Relaxed structures: Pbam Ru5Si3(010) on R-3 MgTiO3(01-12)

4 cells of Ru5Si3(010) on 3 of MgTiO3(01-12), with [100] along [2-1-10]; the film is strained by +1.7% and −3.6% in the plane and +1.2% along its normal. The learned potential PET-MAD placed the film on the substrate, for up to three pairs of terminations. DFT then relaxed up to 6 Å on each side of the interface, with the rest of the substrate held and the rest of the film rigid, and the same atoms of each slab alone.

The interface (30 Mg, 90 O, 60 Ru, 36 Si and 30 Ti atoms), relaxed in r2SCAN+rVV10:
246
Lattice="5.0446 0 0 0 16.3374 0 0 0 46.08" pbc="T T F"
O 4.338 3.89 6.934
O 4.338 9.336 6.934
O 4.338 14.782 6.934
O 3.439 1.094 7.059
O 3.439 6.54 7.059
O 3.439 11.986 7.059
Mg 2.654 2.95 7.365
Mg 2.654 8.396 7.365
Mg 2.654 13.842 7.365
Ti 4.856 0.079 7.459
Ti 4.856 5.525 7.459
Ti 4.856 10.971 7.459
O 1.063 1.642 7.93
O 1.063 7.088 7.93
O 1.063 12.533 7.93
O 1.584 4.521 8.082
O 1.584 9.967 8.082
O 1.584 15.413 8.082
Ti 2.415 0.558 8.813
Mg 0.066 3.153 8.824
Ti 2.415 6.004 8.813
Mg 0.066 8.599 8.824
Ti 2.415 11.45 8.813
Mg 0.066 14.045 8.824
O 4.203 5.251 9.182
O 4.203 10.697 9.182
O 4.203 16.143 9.182
O 3.238 2.476 9.304
O 3.238 7.921 9.304
O 3.238 13.367 9.304
O 1.809 0.663 10.567
O 1.809 6.109 10.567
O 1.809 11.555 10.567
O 0.849 3.347 10.704
O 0.849 8.793 10.704
O 0.849 14.239 10.704
Ti 2.535 2.595 11
Mg 5.041 5.286 11.021
Ti 2.535 8.041 11
Mg 5.041 10.732 11.021
Ti 2.535 13.487 11
Mg 5.041 16.178 11.021
O 3.511 3.998 11.74
O 3.511 9.444 11.74
O 3.511 14.89 11.74
O 4.061 1.432 11.826
O 4.061 6.878 11.826
O 4.061 12.324 11.826
Mg 2.522 0.131 12.551
Ti 0 2.844 12.557
Mg 2.522 5.576 12.551
Ti 0 8.29 12.557
Mg 2.522 11.022 12.551
Ti 0 13.736 12.557
O 1.681 2.078 12.846
O 1.681 7.523 12.846
O 1.681 12.969 12.846
O 0.697 4.775 12.961
O 0.697 10.221 12.961
O 0.697 15.667 12.961
O 4.348 2.989 14.286
O 4.348 8.435 14.286
O 4.348 13.881 14.286
O 3.364 0.241 14.401
O 3.364 5.687 14.401
O 3.364 11.133 14.401
Mg 2.522 2.188 14.696
Ti 0 4.92 14.69
Mg 2.522 7.634 14.696
Ti 0 10.366 14.69
Mg 2.522 13.08 14.696
Ti 0 15.812 14.69
O 0.984 0.886 15.42
O 0.984 6.332 15.42
O 0.984 11.778 15.42
O 1.538 3.769 15.518
O 1.538 9.215 15.518
O 1.538 14.66 15.518
Mg 0 2.467 16.242
Ti 2.522 5.181 16.248
Mg 0 7.913 16.242
Ti 2.522 10.626 16.248
Mg 0 13.359 16.242
Ti 2.522 16.072 16.248
O 4.203 4.414 16.537
O 4.203 9.86 16.537
O 4.203 15.306 16.537
O 3.219 1.666 16.652
O 3.219 7.112 16.652
O 3.219 12.558 16.652
O 1.826 5.325 17.977
O 1.826 10.771 17.977
O 1.826 16.217 17.977
O 0.842 2.578 18.092
O 0.842 8.023 18.092
O 0.842 13.469 18.092
Ti 2.522 1.811 18.381
Mg 0 4.525 18.387
Ti 2.522 7.257 18.381
Mg 0 9.97 18.387
Ti 2.522 12.703 18.381
Mg 0 15.416 18.387
O 3.506 3.216 19.097
O 3.513 8.655 19.105
O 3.501 14.107 19.107
O 4.056 0.65 19.202
O 4.061 6.098 19.205
O 4.058 11.55 19.206
Ti 5.042 2.058 19.922
Mg 2.53 4.801 19.932
Ti 0 7.489 19.937
Mg 2.53 10.245 19.926
Ti 5.033 12.959 19.932
Mg 2.516 15.694 19.951
O 1.675 1.295 20.227
O 1.685 6.755 20.241
O 1.671 12.207 20.24
O 0.707 4.003 20.347
O 0.712 9.434 20.355
O 0.68 14.895 20.392
O 4.33 2.178 21.604
O 4.312 13.105 21.632
O 4.363 7.617 21.664
O 3.377 10.214 21.738
O 3.378 4.891 21.771
O 3.312 15.743 21.823
Mg 2.508 1.389 22.085
Ti 0.083 4.151 22.092
Mg 2.517 6.907 22.134
Ti 0.073 9.506 22.081
Mg 2.438 12.479 22.092
Ti 5.005 15.029 22.107
O 0.932 10.996 22.819
O 0.949 0.099 22.88
O 1.529 2.987 22.905
O 1.007 5.568 22.866
O 1.479 8.444 22.986
O 1.392 13.92 23.052
Mg 4.997 1.719 23.477
Ti 2.679 4.436 23.545
Ti 2.626 10.069 23.507
Mg 4.938 12.551 23.535
Mg 0.006 7.165 23.677
O 4.187 3.532 23.775
O 3.196 11.729 23.833
Ti 2.455 15.406 23.843
O 4.11 9.005 23.944
O 3.985 14.398 23.93
O 3.288 0.791 23.978
O 3.367 6.163 24.025
Ru 3.826 13.792 25.949
Ru 3.668 1.126 25.979
Si 1.092 1.432 26.007
Ru 3.705 5.579 26.01
Ru 3.933 9.388 25.991
Si 1.273 13.408 26.023
Si 1.098 5.28 26.053
Si 1.407 9.559 26.174
Ru 1.548 15.602 26.724
Ru 2.004 3.332 26.935
Si 4.578 11.593 26.889
Si 4.345 3.28 27.038
Ru 1.113 7.409 27.144
Ru 2.193 11.573 27.12
Si 3.717 7.463 27.384
Si 4.067 15.627 27.401
Ru 0.261 1.365 28.21
Ru 0.314 13.505 28.219
Ru 0.214 5.113 28.25
Ru 0.291 9.756 28.282
Ru 2.761 9.329 28.539
Ru 2.77 1.211 28.577
Ru 2.724 5.479 28.552
Ru 2.795 13.795 28.557
Si 1.651 3.32 29.424
Si 1.62 11.567 29.477
Si 1.719 15.654 29.541
Si 1.77 7.41 29.597
Ru 4.093 11.586 29.592
Ru 4.219 3.301 29.749
Ru 4.45 7.439 29.662
Ru 4.421 15.612 29.786
Si 3.506 5.437 30.812
Si 3.505 9.457 30.815
Ru 0.97 13.505 30.842
Si 3.484 1.275 30.856
Ru 0.983 1.361 30.855
Ru 0.981 5.362 30.868
Ru 0.976 9.536 30.858
Si 3.482 13.595 30.852
Ru 2.677 3.36 31.919
Ru 2.677 7.444 31.919
Ru 2.677 11.529 31.919
Ru 2.677 15.613 31.919
Si 0.274 3.353 32.142
Si 0.274 7.438 32.142
Si 0.274 11.522 32.142
Si 0.274 15.607 32.142
Ru 4.288 1.316 33.061
Ru 4.288 5.4 33.061
Ru 4.288 9.485 33.061
Ru 4.288 13.569 33.061
Ru 1.766 1.317 33.529
Ru 1.766 5.402 33.529
Ru 1.766 9.486 33.529
Ru 1.766 13.57 33.529
Si 2.795 3.357 34.45
Si 2.795 7.441 34.45
Si 2.795 11.526 34.45
Si 2.795 15.61 34.45
Ru 0.146 3.36 34.628
Ru 0.146 7.445 34.628
Ru 0.146 11.529 34.628
Ru 0.146 15.613 34.628
Si 0.972 1.317 35.755
Ru 3.52 1.316 35.831
Si 0.972 5.401 35.755
Ru 3.52 5.401 35.831
Si 0.972 9.485 35.755
Ru 3.52 9.485 35.831
Si 0.972 13.57 35.755
Ru 3.52 13.569 35.831
Ru 1.832 3.359 36.808
Ru 1.832 7.444 36.808
Ru 1.832 11.528 36.808
Ru 1.832 15.612 36.808
Si 4.329 3.358 36.927
Si 4.329 7.442 36.927
Si 4.329 11.526 36.927
Si 4.329 15.611 36.927
Ru 0.302 1.315 38.053
Ru 0.302 5.4 38.053
Ru 0.302 9.484 38.053
Ru 0.302 13.568 38.053
Ru 2.736 1.319 38.485
Ru 2.736 5.403 38.485
Ru 2.736 9.488 38.485
Ru 2.736 13.572 38.485
Si 1.213 3.359 39.18
Ru 3.807 3.358 39.194
Si 1.213 7.443 39.18
Ru 3.807 7.443 39.194
Si 1.213 11.528 39.18
Ru 3.807 11.527 39.194
Si 1.213 15.612 39.18
Ru 3.807 15.612 39.194

The strained slab of Pbam Ru5Si3(010) alone (60 Ru and 36 Si atoms), relaxed in r2SCAN+rVV10:
96
Lattice="5.0446 0 0 0 16.3374 0 0 0 26.88" pbc="T T F"
Si 1.058 1.403 6.828
Si 1.058 5.28 6.828
Si 1.058 9.572 6.829
Si 1.058 13.448 6.828
Ru 3.631 1.148 6.903
Ru 3.631 5.535 6.904
Ru 3.631 9.317 6.903
Ru 3.631 13.703 6.904
Si 4.377 3.341 7.702
Si 4.377 11.51 7.702
Ru 1.994 3.341 7.808
Ru 1.994 11.51 7.809
Ru 1.209 7.426 7.952
Ru 1.208 15.595 7.952
Si 3.741 7.426 8.25
Si 3.741 15.594 8.25
Ru 0.2 1.531 9.058
Ru 0.201 5.152 9.058
Ru 0.201 9.699 9.058
Ru 0.201 13.321 9.058
Ru 2.708 1.231 9.429
Ru 2.708 5.452 9.429
Ru 2.708 9.399 9.429
Ru 2.708 13.62 9.43
Si 1.612 3.341 10.295
Si 1.612 11.509 10.295
Si 1.773 7.425 10.434
Si 1.773 15.594 10.434
Ru 4.435 7.426 10.494
Ru 4.435 15.595 10.494
Ru 4.192 3.342 10.607
Ru 4.192 11.511 10.606
Si 3.49 1.242 11.676
Ru 0.964 1.319 11.696
Ru 0.963 5.362 11.696
Si 3.489 5.443 11.676
Si 3.49 9.411 11.676
Ru 0.964 9.488 11.696
Ru 0.963 13.531 11.696
Si 3.49 13.612 11.676
Ru 2.661 3.344 12.761
Ru 2.661 7.428 12.761
Ru 2.661 11.512 12.761
Ru 2.661 15.597 12.761
Si 0.258 3.337 12.984
Si 0.258 7.421 12.984
Si 0.258 11.506 12.984
Si 0.258 15.59 12.984
Ru 4.272 1.3 13.903
Ru 4.272 5.384 13.903
Ru 4.272 9.468 13.903
Ru 4.272 13.553 13.903
Ru 1.75 1.301 14.37
Ru 1.75 5.385 14.37
Ru 1.75 9.47 14.37
Ru 1.75 13.554 14.37
Si 2.779 3.341 15.291
Si 2.779 7.425 15.291
Si 2.779 11.509 15.291
Si 2.779 15.594 15.291
Ru 0.13 3.344 15.469
Ru 0.13 7.428 15.469
Ru 0.13 11.513 15.469
Ru 0.13 15.597 15.469
Si 0.956 1.3 16.596
Si 0.956 5.385 16.596
Si 0.956 9.469 16.596
Si 0.956 13.553 16.596
Ru 3.504 1.3 16.672
Ru 3.504 5.384 16.672
Ru 3.504 9.469 16.672
Ru 3.504 13.553 16.672
Ru 1.816 3.343 17.649
Ru 1.816 7.427 17.649
Ru 1.816 11.511 17.649
Ru 1.816 15.596 17.649
Si 4.313 3.341 17.769
Si 4.313 7.426 17.769
Si 4.313 11.51 17.769
Si 4.313 15.594 17.769
Ru 0.286 1.299 18.895
Ru 0.286 5.383 18.895
Ru 0.286 9.468 18.895
Ru 0.286 13.552 18.895
Ru 2.72 1.302 19.326
Ru 2.72 5.387 19.326
Ru 2.72 9.471 19.326
Ru 2.72 13.556 19.326
Si 1.197 3.342 20.021
Ru 3.791 3.342 20.035
Si 1.197 7.427 20.021
Ru 3.791 7.427 20.035
Si 1.197 11.511 20.021
Ru 3.791 11.511 20.035
Si 1.197 15.596 20.021
Ru 3.791 15.595 20.035

The interface (30 Mg, 90 O, 60 Ru, 36 Si and 30 Ti atoms), relaxed in r2SCAN+rVV10:
246
Lattice="5.0446 0 0 0 16.3374 0 0 0 46.08" pbc="T T F"
O 4.338 3.89 6.891
O 4.338 9.336 6.891
O 4.338 14.782 6.891
O 3.439 1.094 7.016
O 3.439 6.54 7.016
O 3.439 11.986 7.016
Mg 2.654 2.95 7.321
Mg 2.654 8.396 7.321
Mg 2.654 13.842 7.321
Ti 4.856 0.079 7.416
Ti 4.856 5.525 7.416
Ti 4.856 10.971 7.416
O 1.063 1.642 7.886
O 1.063 7.088 7.886
O 1.063 12.533 7.886
O 1.584 4.521 8.038
O 1.584 9.967 8.038
O 1.584 15.413 8.038
Ti 2.415 0.558 8.77
Mg 0.066 3.153 8.781
Ti 2.415 6.004 8.77
Mg 0.066 8.599 8.781
Ti 2.415 11.45 8.77
Mg 0.066 14.045 8.781
O 4.203 5.251 9.138
O 4.203 10.697 9.138
O 4.203 16.143 9.138
O 3.238 2.476 9.261
O 3.238 7.921 9.261
O 3.238 13.367 9.261
O 1.809 0.663 10.524
O 1.809 6.109 10.524
O 1.809 11.555 10.524
O 0.849 3.347 10.661
O 0.849 8.793 10.661
O 0.849 14.239 10.661
Ti 2.535 2.595 10.957
Mg 5.041 5.286 10.977
Ti 2.535 8.041 10.957
Mg 5.041 10.732 10.977
Ti 2.535 13.487 10.957
Mg 5.041 16.178 10.977
O 3.511 3.998 11.697
O 3.511 9.444 11.697
O 3.511 14.89 11.697
O 4.061 1.432 11.783
O 4.061 6.878 11.783
O 4.061 12.324 11.783
Mg 2.522 0.131 12.508
Ti 0 2.844 12.514
Mg 2.522 5.576 12.508
Ti 0 8.29 12.514
Mg 2.522 11.022 12.508
Ti 0 13.736 12.514
O 1.681 2.078 12.802
O 1.681 7.523 12.802
O 1.681 12.969 12.802
O 0.697 4.775 12.917
O 0.697 10.221 12.917
O 0.697 15.667 12.917
O 4.348 2.989 14.242
O 4.348 8.435 14.242
O 4.348 13.881 14.242
O 3.364 0.241 14.357
O 3.364 5.687 14.357
O 3.364 11.133 14.357
Ti 0 4.92 14.646
Ti 0 10.366 14.646
Ti 0 15.812 14.646
Mg 2.522 2.188 14.652
Mg 2.522 7.634 14.652
Mg 2.522 13.08 14.652
O 0.984 0.886 15.377
O 0.984 6.332 15.377
O 0.984 11.778 15.377
O 1.538 3.769 15.474
O 1.538 9.215 15.474
O 1.538 14.66 15.474
Mg 0 2.467 16.199
Ti 2.522 5.181 16.205
Mg 0 7.913 16.199
Ti 2.522 10.626 16.205
Mg 0 13.359 16.199
Ti 2.522 16.072 16.205
O 4.203 4.414 16.494
O 4.203 9.86 16.494
O 4.203 15.306 16.494
O 3.219 1.666 16.609
O 3.219 7.112 16.609
O 3.219 12.558 16.609
O 1.826 5.325 17.934
O 1.826 10.771 17.934
O 1.826 16.217 17.934
O 0.842 2.578 18.049
O 0.842 8.023 18.049
O 0.842 13.469 18.049
Ti 2.522 1.811 18.338
Mg 0 4.525 18.344
Ti 2.522 7.257 18.338
Mg 0 9.97 18.344
Ti 2.522 12.703 18.338
Mg 0 15.416 18.344
O 3.505 3.215 19.055
O 3.506 8.659 19.071
O 3.5 14.107 19.053
O 4.052 0.656 19.163
O 4.06 6.101 19.161
O 4.058 11.545 19.164
Ti 5.033 2.053 19.89
Mg 2.515 4.799 19.87
Ti 5.043 7.496 19.893
Mg 2.53 10.252 19.908
Ti 0 12.961 19.879
Mg 2.507 15.68 19.899
O 1.664 1.299 20.191
O 1.681 6.758 20.198
O 1.677 12.196 20.193
O 0.693 4.002 20.306
O 0.699 9.439 20.333
O 0.674 14.893 20.334
O 4.318 2.203 21.598
O 4.343 7.64 21.615
O 4.323 13.08 21.567
O 3.349 4.842 21.69
O 3.327 15.754 21.736
O 3.362 10.286 21.772
Ti 0.029 4.12 22.026
Mg 2.494 12.41 22.039
Mg 2.49 1.36 22.061
Mg 2.505 6.93 22.091
Ti 0.031 9.499 22.054
Ti 4.999 15.042 22.062
O 0.968 5.56 22.769
O 0.961 10.976 22.787
O 0.937 0.087 22.86
O 1.476 2.97 22.878
O 1.44 13.886 22.935
O 1.456 8.446 22.955
Ti 2.566 4.471 23.441
Mg 5.017 12.544 23.406
Mg 4.999 1.73 23.523
Ti 2.552 10.044 23.568
Mg 5.028 7.13 23.661
O 4.031 14.361 23.817
Ti 2.471 15.3 23.767
O 3.283 0.751 23.898
O 4.139 3.588 23.862
O 3.329 6.172 23.913
O 4.07 8.98 23.922
O 3.232 11.769 23.925
Ru 3.834 4.948 25.642
Ru 3.675 13.122 25.606
Ru 3.439 1.008 25.854
Ru 3.415 9.035 25.899
Si 1.163 4.959 26.096
Si 0.978 9.1 26.14
Si 0.921 13.196 26.112
Si 0.82 0.874 26.159
Ru 2.206 15.167 26.519
Ru 2.33 2.967 26.848
Ru 2.349 11.268 26.778
Ru 2.446 6.903 26.866
Ru 5.004 7.044 27.148
Ru 4.893 2.958 27.238
Ru 4.902 11.066 27.187
Ru 4.757 15.211 27.207
Si 3.838 4.993 28.106
Si 3.812 13.162 28.106
Si 3.983 0.896 28.338
Si 4.031 9.052 28.287
Ru 1.535 0.866 28.391
Ru 1.601 9.079 28.395
Ru 1.411 13.211 28.426
Ru 1.445 4.973 28.489
Ru 3.136 2.933 29.438
Ru 3.176 7.004 29.41
Si 0.611 11.101 29.448
Ru 3.133 11.177 29.386
Si 0.604 2.905 29.482
Si 0.624 7.069 29.456
Si 0.564 15.22 29.461
Ru 3.112 15.175 29.493
Ru 4.871 0.894 30.591
Ru 4.825 4.982 30.589
Ru 4.865 9.084 30.565
Ru 4.847 13.157 30.583
Si 2.452 4.986 30.85
Si 2.474 0.903 30.863
Si 2.481 9.072 30.856
Si 2.463 13.144 30.865
Ru 1.403 2.944 31.698
Ru 1.403 7.028 31.698
Ru 1.403 11.113 31.698
Ru 1.403 15.197 31.698
Ru 3.925 2.943 32.166
Ru 3.925 7.027 32.166
Ru 3.925 11.111 32.166
Ru 3.925 15.196 32.166
Si 4.954 0.903 33.087
Si 4.954 4.987 33.087
Si 4.954 9.072 33.087
Si 4.954 13.156 33.087
Ru 2.313 0.9 33.31
Ru 2.313 4.984 33.31
Ru 2.313 9.069 33.31
Ru 2.313 13.153 33.31
Ru 0.633 2.944 34.389
Si 3.146 2.943 34.382
Ru 0.633 7.028 34.389
Si 3.146 7.027 34.382
Ru 0.633 11.112 34.389
Si 3.146 11.112 34.382
Ru 0.633 15.197 34.389
Si 3.146 15.196 34.382
Ru 3.974 0.901 35.48
Ru 3.974 4.985 35.48
Ru 3.974 9.069 35.48
Ru 3.974 13.154 35.48
Si 1.311 0.902 35.803
Si 1.311 4.987 35.803
Si 1.311 9.071 35.803
Si 1.311 13.155 35.803
Ru 2.398 2.945 36.62
Ru 2.398 7.029 36.62
Ru 2.398 11.114 36.62
Ru 2.398 15.198 36.62
Ru 4.936 2.943 37.031
Ru 4.936 7.027 37.031
Ru 4.936 11.112 37.031
Ru 4.936 15.196 37.031
Si 3.802 0.903 37.936
Si 3.802 4.988 37.936
Si 3.802 9.072 37.936
Si 3.802 13.156 37.936
Ru 1.404 0.902 38.327
Ru 1.404 4.986 38.327
Ru 1.404 9.071 38.327
Ru 1.404 13.155 38.327
Ru 3.3 2.946 39.198
Ru 3.3 7.03 39.198
Ru 3.3 11.114 39.198
Ru 3.3 15.199 39.198
Si 0.738 2.946 39.266
Si 0.738 7.03 39.266
Si 0.738 11.114 39.266
Si 0.738 15.199 39.266

The strained slab of Pbam Ru5Si3(010) alone (60 Ru and 36 Si atoms), relaxed in r2SCAN+rVV10:
96
Lattice="5.0446 0 0 0 16.3374 0 0 0 26.88" pbc="T T F"
Si 0.821 0.86 6.82
Ru 3.373 0.86 6.798
Si 0.821 4.944 6.82
Ru 3.373 4.944 6.797
Si 0.821 9.028 6.82
Ru 3.373 9.028 6.797
Si 0.821 13.113 6.82
Ru 3.373 13.113 6.798
Ru 2.245 2.902 7.613
Ru 2.245 6.986 7.614
Ru 2.245 11.07 7.614
Ru 2.245 15.155 7.613
Ru 4.857 2.902 7.949
Ru 4.856 6.986 7.95
Ru 4.856 11.07 7.95
Ru 4.856 15.155 7.95
Si 3.912 0.86 9.083
Si 3.912 4.944 9.083
Si 3.912 9.029 9.083
Si 3.913 13.113 9.083
Ru 1.427 0.86 9.204
Ru 1.427 4.944 9.205
Ru 1.427 9.028 9.204
Ru 1.427 13.113 9.204
Si 0.523 2.902 10.241
Ru 3.066 2.902 10.191
Si 0.523 6.986 10.241
Ru 3.066 6.986 10.191
Si 0.523 11.07 10.241
Ru 3.066 11.071 10.191
Si 0.523 15.155 10.241
Ru 3.066 15.155 10.191
Ru 4.783 0.86 11.365
Ru 4.783 4.944 11.365
Ru 4.783 9.028 11.365
Ru 4.784 13.113 11.365
Si 2.392 0.86 11.637
Si 2.392 4.944 11.637
Si 2.392 9.029 11.637
Si 2.392 13.113 11.637
Ru 1.329 2.902 12.479
Ru 1.329 6.987 12.479
Ru 1.329 11.071 12.479
Ru 1.329 15.156 12.479
Ru 3.851 2.901 12.947
Ru 3.851 6.985 12.947
Ru 3.851 11.07 12.947
Ru 3.851 15.154 12.947
Si 4.88 0.861 13.867
Si 4.88 4.946 13.867
Si 4.88 9.03 13.867
Si 4.88 13.115 13.867
Ru 2.24 0.858 14.091
Ru 2.24 4.943 14.091
Ru 2.24 9.027 14.091
Ru 2.24 13.111 14.091
Ru 0.559 2.902 15.17
Si 3.072 2.901 15.162
Ru 0.559 6.987 15.17
Si 3.072 6.986 15.162
Ru 0.559 11.071 15.17
Si 3.072 11.07 15.162
Ru 0.559 15.155 15.17
Si 3.072 15.154 15.162
Ru 3.9 0.859 16.261
Ru 3.9 4.944 16.261
Ru 3.9 9.028 16.261
Ru 3.9 13.112 16.261
Si 1.237 0.861 16.584
Si 1.237 4.945 16.584
Si 1.237 9.03 16.584
Si 1.237 13.114 16.584
Ru 2.324 2.903 17.401
Ru 2.324 6.988 17.401
Ru 2.324 11.072 17.401
Ru 2.324 15.156 17.401
Ru 4.863 2.901 17.811
Ru 4.863 6.986 17.811
Ru 4.863 11.07 17.811
Ru 4.863 15.155 17.811
Si 3.729 0.862 18.717
Si 3.729 4.946 18.717
Si 3.729 9.03 18.717
Si 3.729 13.115 18.717
Ru 1.331 0.86 19.108
Ru 1.331 4.945 19.108
Ru 1.331 9.029 19.108
Ru 1.331 13.114 19.108
Si 0.664 2.904 20.046
Ru 3.226 2.904 19.978
Si 0.664 6.989 20.046
Ru 3.226 6.989 19.978
Si 0.664 11.073 20.046
Ru 3.226 11.073 19.978
Si 0.664 15.157 20.046
Ru 3.226 15.157 19.978

The interface (30 Mg, 90 O, 60 Ru, 36 Si and 30 Ti atoms), relaxed in r2SCAN+rVV10:
246
Lattice="5.0446 0 0 0 16.3374 0 0 0 46.08" pbc="T T F"
O 4.338 3.89 6.891
O 4.338 9.336 6.891
O 4.338 14.782 6.891
O 3.439 1.094 7.016
O 3.439 6.54 7.016
O 3.439 11.986 7.016
Mg 2.654 2.95 7.321
Mg 2.654 8.396 7.321
Mg 2.654 13.842 7.321
Ti 4.856 0.079 7.416
Ti 4.856 5.525 7.416
Ti 4.856 10.971 7.416
O 1.063 1.642 7.886
O 1.063 7.088 7.886
O 1.063 12.533 7.886
O 1.584 4.521 8.038
O 1.584 9.967 8.038
O 1.584 15.413 8.038
Ti 2.415 0.558 8.769
Mg 0.066 3.153 8.781
Ti 2.415 6.004 8.769
Mg 0.066 8.599 8.781
Ti 2.415 11.45 8.769
Mg 0.066 14.045 8.781
O 4.203 5.251 9.138
O 4.203 10.697 9.138
O 4.203 16.143 9.138
O 3.238 2.476 9.261
O 3.238 7.921 9.261
O 3.238 13.367 9.261
O 1.809 0.663 10.524
O 1.809 6.109 10.524
O 1.809 11.555 10.524
O 0.849 3.347 10.661
O 0.849 8.793 10.661
O 0.849 14.239 10.661
Ti 2.535 2.595 10.957
Mg 5.041 5.286 10.977
Ti 2.535 8.041 10.957
Mg 5.041 10.732 10.977
Ti 2.535 13.487 10.957
Mg 5.041 16.178 10.977
O 3.511 3.998 11.696
O 3.511 9.444 11.696
O 3.511 14.89 11.696
O 4.061 1.432 11.783
O 4.061 6.878 11.783
O 4.061 12.324 11.783
Mg 2.522 0.131 12.507
Ti 0 2.844 12.513
Mg 2.522 5.576 12.507
Ti 0 8.29 12.513
Mg 2.522 11.022 12.507
Ti 0 13.736 12.513
O 1.681 2.078 12.802
O 1.681 7.523 12.802
O 1.681 12.969 12.802
O 0.697 4.775 12.917
O 0.697 10.221 12.917
O 0.697 15.667 12.917
O 4.348 2.989 14.242
O 4.348 8.435 14.242
O 4.348 13.881 14.242
O 3.364 0.241 14.357
O 3.364 5.687 14.357
O 3.364 11.133 14.357
Ti 0 4.92 14.646
Ti 0 10.366 14.646
Ti 0 15.812 14.646
Mg 2.522 2.188 14.652
Mg 2.522 7.634 14.652
Mg 2.522 13.08 14.652
O 0.984 0.886 15.376
O 0.984 6.332 15.376
O 0.984 11.778 15.376
O 1.538 3.769 15.474
O 1.538 9.215 15.474
O 1.538 14.66 15.474
Mg 0 2.467 16.199
Ti 2.522 5.181 16.205
Mg 0 7.913 16.199
Ti 2.522 10.626 16.205
Mg 0 13.359 16.199
Ti 2.522 16.072 16.205
O 4.203 4.414 16.494
O 4.203 9.86 16.494
O 4.203 15.306 16.494
O 3.219 1.666 16.608
O 3.219 7.112 16.608
O 3.219 12.558 16.608
O 1.826 5.325 17.933
O 1.826 10.771 17.933
O 1.826 16.217 17.933
O 0.842 2.578 18.049
O 0.842 8.023 18.049
O 0.842 13.469 18.049
Ti 2.522 1.811 18.337
Mg 0 4.525 18.343
Ti 2.522 7.257 18.337
Mg 0 9.97 18.343
Ti 2.522 12.703 18.337
Mg 0 15.416 18.343
O 3.504 3.216 19.07
O 3.503 8.662 19.06
O 3.506 14.106 19.055
O 4.062 0.659 19.154
O 4.058 6.101 19.164
O 4.055 11.544 19.174
Ti 0 2.056 19.895
Mg 2.527 4.806 19.911
Ti 5.038 7.51 19.887
Mg 2.519 10.238 19.914
Ti 5.042 12.948 19.89
Mg 2.519 15.701 19.862
O 1.684 1.315 20.195
O 1.677 6.759 20.192
O 1.674 12.191 20.193
O 0.702 3.987 20.33
O 0.678 9.459 20.343
O 0.703 14.895 20.298
O 4.351 2.189 21.613
O 4.324 7.635 21.579
O 4.332 13.106 21.592
O 3.364 15.779 21.68
O 3.372 4.868 21.768
O 3.319 10.271 21.786
Mg 2.485 6.972 22.047
Ti 0.035 15.029 22.021
Mg 2.509 1.504 22.083
Ti 0.041 4.058 22.067
Ti 0.013 9.584 22.078
Mg 2.514 12.289 22.057
O 0.972 0.13 22.764
O 0.975 5.543 22.766
O 0.954 11.007 22.848
O 1.43 8.457 22.929
O 1.496 13.881 22.869
O 1.48 3.013 22.963
Mg 5.001 7.086 23.433
Ti 2.583 15.384 23.412
Mg 5.028 12.665 23.548
Ti 2.583 4.605 23.552
Mg 5.043 1.678 23.706
Ti 2.551 9.927 23.699
O 4.155 14.509 23.82
O 4.107 3.542 23.852
O 4.032 8.893 23.87
O 3.353 11.664 23.866
O 3.313 0.731 23.97
O 3.229 6.319 23.966
Ru 3.563 7.687 25.711
Ru 3.627 15.78 25.708
Ru 3.612 3.565 25.887
Ru 3.492 11.67 25.899
Si 1.103 15.767 25.947
Si 1.175 3.569 26.006
Si 1.076 7.673 25.986
Si 1.01 11.667 26.052
Si 2.86 1.497 26.912
Si 2.814 5.605 26.932
Si 2.729 9.67 26.923
Si 2.778 13.736 26.926
Ru 0.37 1.503 26.965
Ru 0.303 5.595 27.02
Ru 0.225 9.637 27.084
Ru 0.255 13.787 27.057
Ru 2.039 7.623 28.119
Ru 2.093 15.8 28.081
Ru 2.009 3.548 28.207
Ru 1.938 11.717 28.218
Si 4.584 3.533 28.309
Si 4.526 11.723 28.337
Si 4.642 7.618 28.395
Si 4.719 15.803 28.425
Ru 3.632 1.484 29.207
Ru 3.616 5.591 29.227
Ru 3.569 9.66 29.241
Ru 3.586 13.772 29.245
Ru 1.105 1.473 29.71
Ru 1.093 5.609 29.716
Ru 1.068 9.641 29.721
Ru 1.08 13.803 29.714
Si 2.077 3.546 30.72
Si 2.062 7.629 30.69
Si 2.061 11.715 30.719
Si 2.072 15.803 30.679
Ru 4.507 3.543 30.824
Ru 4.497 11.715 30.835
Ru 4.476 7.629 30.864
Ru 4.479 15.802 30.874
Si 0.281 1.502 31.939
Ru 2.802 1.506 31.941
Si 0.281 5.587 31.939
Ru 2.802 5.59 31.941
Si 0.281 9.671 31.939
Ru 2.802 9.674 31.941
Si 0.281 13.755 31.939
Ru 2.802 13.759 31.941
Ru 1.114 3.534 33.037
Ru 1.114 7.618 33.037
Ru 1.114 11.703 33.037
Ru 1.114 15.787 33.037
Si 3.518 3.541 33.26
Si 3.518 7.625 33.26
Si 3.518 11.709 33.26
Si 3.518 15.794 33.26
Ru 4.547 1.494 34.178
Ru 4.547 5.578 34.178
Ru 4.547 9.662 34.178
Ru 4.547 13.747 34.178
Ru 2.033 1.495 34.643
Ru 2.033 5.58 34.643
Ru 2.033 9.664 34.643
Ru 2.033 13.748 34.643
Si 0.979 3.536 35.532
Si 0.979 7.62 35.532
Si 0.979 11.705 35.532
Si 0.979 15.789 35.532
Ru 3.61 3.533 35.84
Ru 3.61 7.618 35.84
Ru 3.61 11.702 35.84
Ru 3.61 15.786 35.84
Ru 0.316 1.494 36.826
Ru 0.316 5.578 36.826
Ru 0.316 9.663 36.826
Ru 0.316 13.747 36.826
Si 2.848 1.491 36.853
Si 2.848 5.575 36.853
Si 2.848 9.659 36.853
Si 2.848 13.744 36.853
Ru 1.89 3.535 38.109
Ru 1.89 7.619 38.109
Ru 1.89 11.703 38.109
Ru 1.89 15.788 38.109
Si 4.515 3.54 38.202
Si 4.515 7.625 38.202
Si 4.515 11.709 38.202
Si 4.515 15.793 38.202
Ru 3.551 1.497 39.09
Ru 3.551 5.581 39.09
Ru 3.551 9.666 39.09
Ru 3.551 13.75 39.09
Ru 0.989 1.488 39.296
Ru 0.989 5.572 39.296
Ru 0.989 9.657 39.296
Ru 0.989 13.741 39.296
